Relaxed structures: Fm-3m YSe(100) on Im-3m Ir3Ge7(100)

5 cells of YSe(100) on 1 of Ir3Ge7(100), with [031] along [001]; the film is strained by −4.5% and −4.5% in the plane and +0.5% along its normal. The learned potential PET-MAD placed the film on the substrate, for up to three pairs of terminations. DFT then relaxed up to 6 Å on each side of the interface, with the rest of the substrate held and the rest of the film rigid, and the same atoms of each slab alone.

The interface (42 Ge, 18 Ir, 25 Se and 25 Y atoms), relaxed in r2SCAN+rVV10:
110
Lattice="8.6742 0 0 0 8.6742 0 0 0 40.32" pbc="T T F"
Ge 8.635 4.316 6.612
Ge 4.321 8.561 6.615
Ge 1.362 1.344 7.479
Ge 7.319 1.335 7.475
Ge 1.352 7.304 7.474
Ge 7.302 7.295 7.466
Ir 4.323 4.291 8.07
Ge 4.329 1.902 8.168
Ge 1.932 4.307 8.225
Ge 6.712 4.306 8.298
Ge 4.326 6.678 8.357
Ir 8.668 5.731 9.048
Ir 5.739 8.653 9.05
Ir 8.666 2.916 9.057
Ir 2.929 8.653 9.06
Ge 1.481 1.468 10.398
Ge 7.188 1.46 10.397
Ge 1.467 7.183 10.398
Ge 7.198 7.185 10.401
Ir 4.34 4.349 10.546
Ge 0.002 4.324 11.13
Ge 4.334 8.672 11.132
Ge 2.909 2.906 11.863
Ge 5.765 2.904 11.865
Ge 2.901 5.768 11.873
Ge 5.771 5.767 11.876
Ir 0 8.673 11.938
Ge 2.168 0 13.315
Ge 6.506 0 13.315
Ir 4.337 1.389 13.315
Ge 0 2.168 13.315
Ir 1.389 4.337 13.315
Ir 7.285 4.337 13.315
Ge 0 6.506 13.315
Ir 4.337 7.285 13.315
Ir 0 0 14.715
Ge 2.937 2.937 14.804
Ge 5.737 2.937 14.804
Ge 2.937 5.736 14.806
Ge 5.737 5.737 14.806
Ge 4.338 0 15.438
Ge 0 4.337 15.439
Ge 1.467 1.479 16.144
Ge 7.196 1.467 16.143
Ge 1.478 7.207 16.144
Ge 7.208 7.196 16.144
Ir 4.337 4.336 16.53
Ir 2.952 0.017 17.543
Ir 8.657 2.953 17.543
Ir 0.017 5.722 17.546
Ir 5.722 8.656 17.544
Ge 4.375 2.147 17.942
Ge 2.149 4.3 17.945
Ge 6.524 4.375 17.938
Ge 4.299 6.527 17.94
Ge 7.309 1.332 18.894
Ge 1.335 1.369 18.895
Ge 1.366 7.345 18.895
Ge 7.345 7.311 18.895
Ir 4.337 4.339 19.313
Y 3.405 1.781 20.812
Y 6.904 3.413 20.802
Y 1.776 5.278 20.811
Y 5.271 6.916 20.805
Y 0.001 0.008 21.308
Se 4.342 4.348 21.85
Se 5.955 0.877 21.923
Se 0.866 2.731 21.921
Se 7.809 5.961 21.922
Se 2.722 7.817 21.923
Se 0.002 0.011 24.609
Se 3.465 1.755 24.72
Se 6.932 3.475 24.722
Se 1.745 5.222 24.72
Se 5.213 6.942 24.721
Y 6.06 0.875 24.788
Y 0.865 2.627 24.787
Y 4.339 4.348 24.823
Y 7.813 6.07 24.787
Y 2.617 7.822 24.788
Y 0.002 0.012 27.688
Se 6.074 0.88 27.688
Y 3.471 1.747 27.688
Se 0.869 2.615 27.688
Y 6.941 3.482 27.688
Se 4.339 4.349 27.688
Y 1.737 5.217 27.688
Se 7.809 6.084 27.688
Y 5.206 6.952 27.688
Se 2.604 7.819 27.688
Se -0.001 0.004 30.472
Se 3.469 1.739 30.472
Se 6.939 3.474 30.472
Se 1.734 5.209 30.472
Se 5.204 6.944 30.472
Y 6.073 0.871 30.729
Y 0.869 2.606 30.729
Y 4.338 4.34 30.729
Y 7.808 6.075 30.729
Y 2.604 7.81 30.729
Y 0.001 0.009 33.226
Y 3.471 1.744 33.226
Y 6.941 3.479 33.226
Y 1.736 5.214 33.226
Y 5.206 6.948 33.226
Se 6.073 0.877 33.757
Se 0.868 2.611 33.757
Se 4.338 4.346 33.757
Se 7.807 6.081 33.757
Se 2.603 7.816 33.757

The strained slab of Fm-3m YSe(100) alone (25 Se and 25 Y atoms), relaxed in r2SCAN+rVV10:
50
Lattice="8.6742 0 0 0 8.6742 0 0 0 25.6" pbc="T T F"
Se 6.076 0.884 6.462
Se 0.872 2.619 6.462
Se 4.341 4.354 6.463
Se 7.811 6.088 6.462
Se 2.607 7.823 6.462
Y 0.004 0.017 7.147
Y 3.474 1.751 7.147
Y 6.944 3.486 7.148
Y 1.739 5.221 7.147
Y 5.209 6.956 7.147
Y 6.076 0.884 9.437
Y 0.872 2.619 9.437
Y 4.341 4.353 9.437
Y 7.811 6.088 9.437
Y 2.607 7.823 9.437
Se 0.004 0.016 9.989
Se 3.474 1.751 9.989
Se 6.944 3.486 9.989
Se 1.739 5.221 9.989
Se 5.209 6.956 9.989
Y 0.003 0.019 12.814
Se 6.075 0.886 12.814
Y 3.473 1.754 12.814
Se 0.871 2.621 12.814
Y 6.943 3.489 12.814
Se 4.34 4.356 12.814
Y 1.738 5.223 12.814
Se 7.81 6.091 12.814
Y 5.208 6.958 12.814
Se 2.606 7.826 12.814
Se 0.001 0.011 15.598
Se 3.471 1.746 15.598
Se 6.941 3.481 15.598
Se 1.736 5.215 15.598
Se 5.206 6.95 15.598
Y 6.075 0.877 15.855
Y 0.871 2.612 15.855
Y 4.34 4.347 15.855
Y 7.81 6.082 15.855
Y 2.605 7.817 15.855
Y 0.003 0.016 18.352
Y 3.473 1.75 18.352
Y 6.942 3.485 18.352
Y 1.738 5.22 18.352
Y 5.208 6.955 18.352
Se 6.074 0.883 18.884
Se 0.87 2.618 18.884
Se 4.339 4.353 18.884
Se 7.809 6.088 18.884
Se 2.604 7.822 18.884

The interface (42 Ge, 18 Ir, 25 Se and 25 Y atoms), relaxed in r2SCAN+rVV10:
110
Lattice="8.6742 0 0 0 8.6742 0 0 0 40.32" pbc="T T F"
Ge 2.939 2.933 6.7
Ge 5.723 2.949 6.712
Ge 2.955 5.711 6.704
Ge 5.745 5.734 6.699
Ir 0.002 8.661 7.183
Ge 8.673 6.282 7.522
Ge 2.38 8.668 7.544
Ge 8.67 2.367 7.56
Ge 6.299 8.667 7.556
Ir 4.339 1.39 8.259
Ir 1.391 4.332 8.254
Ir 7.281 4.333 8.262
Ir 4.335 7.276 8.254
Ge 2.863 2.857 9.59
Ge 5.809 2.861 9.59
Ge 2.865 5.802 9.584
Ge 5.81 5.807 9.588
Ir 8.672 0.003 9.689
Ge 0 4.331 10.332
Ge 4.337 8.667 10.331
Ge 1.425 1.42 11.042
Ge 7.246 1.424 11.041
Ge 1.423 7.246 11.034
Ge 7.25 7.247 11.037
Ir 4.337 4.338 11.111
Ir 2.948 0 12.501
Ir 5.726 0 12.501
Ge 4.337 2.168 12.501
Ir 0 2.948 12.501
Ge 2.168 4.337 12.501
Ge 6.506 4.337 12.501
Ir 0 5.726 12.501
Ge 4.337 6.506 12.501
Ge 7.198 1.463 13.939
Ir 4.327 4.34 13.882
Ge 7.217 7.238 13.903
Ge 1.401 1.395 13.974
Ge 1.415 7.278 13.968
Ge 0.018 4.325 14.646
Ge 4.259 0.006 14.729
Ir 8.556 0.006 15.415
Ge 2.921 2.828 15.391
Ge 5.786 2.911 15.408
Ge 2.938 5.841 15.397
Ge 5.841 5.782 15.381
Ir 4.418 1.398 16.834
Ir 1.425 4.336 16.775
Ir 7.327 4.34 16.765
Ge 0.19 6.585 16.79
Ir 4.449 7.252 16.825
Ge 6.555 8.619 16.878
Ge 0.225 2.079 16.952
Ge 6.377 2.409 18.247
Ge 3.097 3 18.168
Ge 2.707 8.666 18.221
Ir 0.186 0.004 18.279
Ge 5.573 5.484 18.261
Ge 2.886 5.828 18.268
Ge 8.653 4.397 18.924
Ge 7.709 6.8 19.254
Y 5.345 8.599 19.667
Y 8.618 2.005 20.52
Y 1.671 7.499 20.685
Y 3.612 4.053 20.781
Se 2.585 1.436 21.631
Y 7.038 5.661 21.745
Se 4.344 6.709 21.736
Se 6.078 3.027 21.82
Se 1.088 4.859 21.947
Se 7.758 8.417 21.95
Y 2.61 1.449 24.446
Y 4.348 6.647 24.635
Se 5.192 0.571 24.74
Y 6.087 3.162 24.651
Se 3.496 4.035 24.728
Y 0.893 4.919 24.739
Se 6.951 5.768 24.694
Se 1.748 7.535 24.721
Y 7.803 8.378 24.72
Se 0.025 2.311 24.756
Y 5.221 0.58 27.651
Se 2.618 1.447 27.651
Y 0.016 2.314 27.651
Se 6.088 3.182 27.651
Y 3.486 4.049 27.651
Se 0.884 4.917 27.651
Y 6.956 5.784 27.651
Se 4.353 6.652 27.651
Y 1.751 7.519 27.651
Se 7.823 8.386 27.651
Se 5.219 0.572 30.436
Se 0.014 2.306 30.436
Se 3.484 4.041 30.436
Se 6.953 5.776 30.436
Se 1.749 7.511 30.436
Y 2.618 1.438 30.692
Y 6.088 3.173 30.692
Y 0.883 4.907 30.692
Y 4.353 6.642 30.692
Y 7.823 8.377 30.692
Y 5.22 0.576 33.19
Y 0.016 2.311 33.19
Y 3.485 4.046 33.19
Y 6.955 5.781 33.19
Y 1.75 7.516 33.19
Se 2.617 1.444 33.721
Se 6.087 3.179 33.721
Se 0.882 4.913 33.721
Se 4.352 6.648 33.721
Se 7.822 8.383 33.721

The interface (42 Ge, 18 Ir, 25 Se and 25 Y atoms), relaxed in r2SCAN+rVV10:
110
Lattice="8.6742 0 0 0 8.6742 0 0 0 40.32" pbc="T T F"
Ge 8.178 4.308 6.554
Ge 1.31 1.341 7.364
Ge 7.232 1.348 7.36
Ge 7.206 7.249 7.368
Ge 1.312 7.273 7.37
Ge 1.755 4.296 7.788
Ir 4.127 4.261 7.833
Ge 4.233 1.896 8.131
Ge 4.233 6.633 8.339
Ge 6.475 4.301 8.609
Ir 8.572 2.919 8.935
Ir 8.575 5.707 8.933
Ir 2.879 8.641 8.931
Ir 5.673 8.643 8.913
Ge 1.432 1.483 10.243
Ge 7.151 1.426 10.27
Ir 4.408 4.361 10.339
Ge 1.416 7.154 10.252
Ge 7.171 7.215 10.28
Ge 0.019 4.317 11.002
Ge 4.291 8.67 10.999
Ge 2.927 2.925 11.666
Ge 5.767 2.902 11.726
Ge 2.918 5.751 11.687
Ge 5.777 5.775 11.739
Ir -0.001 -0.001 11.792
Ge 2.168 0 13.174
Ge 6.506 0 13.174
Ir 4.337 1.389 13.174
Ge 0 2.168 13.174
Ir 1.389 4.337 13.174
Ir 7.285 4.337 13.174
Ge 0 6.506 13.174
Ir 4.337 7.285 13.174
Ir 0.013 0.005 14.566
Ge 5.741 5.747 14.646
Ge 2.941 2.93 14.651
Ge 5.739 2.93 14.66
Ge 2.924 5.753 14.65
Ge 4.312 0.006 15.329
Ge 8.673 4.34 15.287
Ge 1.502 1.447 16.042
Ge 7.204 1.457 16.023
Ge 7.192 7.226 16.002
Ge 1.476 7.229 16.062
Ir 4.346 4.336 16.306
Ir 0.013 2.941 17.375
Ir 8.66 5.739 17.356
Ir 5.704 8.673 17.414
Ir 2.918 8.661 17.538
Ge 4.348 6.506 17.635
Ge 2.189 4.286 17.776
Ge 6.544 4.382 17.845
Ge 4.327 2.142 17.856
Ge 1.04 1.1 18.791
Ge 7.065 1.609 18.836
Ge 7.404 7.426 18.771
Ge 1.499 7.025 18.988
Ir 4.417 4.384 19.105
Ge 0.157 4.352 19.471
Y 4.743 7.21 20.431
Y 2.956 2.122 20.649
Y 6.531 3.624 21.134
Y 8.269 0.192 21.222
Se 3.934 4.661 21.665
Y 1.265 5.556 21.764
Se 5.508 1.046 21.882
Se 2.354 8.198 22.006
Se 0.5 2.749 22.118
Se 7.184 6.322 22.051
Se 6.523 3.693 24.735
Se 8.254 0.238 24.772
Y 5.64 1.093 24.77
Se 3.06 1.991 24.826
Y 3.931 4.58 24.805
Se 1.331 5.455 24.756
Se 4.792 7.171 24.836
Y 2.205 8.056 24.829
Y 0.459 2.853 24.898
Y 7.393 6.3 24.867
Y 8.255 0.236 27.751
Se 5.653 1.104 27.751
Y 3.051 1.971 27.751
Se 0.448 2.839 27.751
Y 6.52 3.706 27.751
Se 3.918 4.574 27.751
Y 1.316 5.441 27.751
Se 7.388 6.308 27.751
Y 4.785 7.176 27.751
Se 2.183 8.043 27.751
Se 8.253 0.228 30.536
Se 3.048 1.963 30.536
Se 6.518 3.698 30.536
Se 1.314 5.433 30.536
Se 4.783 7.168 30.536
Y 5.653 1.095 30.792
Y 0.448 2.83 30.792
Y 3.918 4.564 30.792
Y 7.387 6.299 30.792
Y 2.183 8.034 30.792
Y 8.255 0.233 33.29
Y 3.05 1.968 33.29
Y 6.52 3.703 33.29
Y 1.315 5.438 33.29
Y 4.785 7.172 33.29
Se 5.652 1.101 33.821
Se 0.447 2.836 33.821
Se 3.917 4.57 33.821
Se 7.387 6.305 33.821
Se 2.182 8.04 33.821
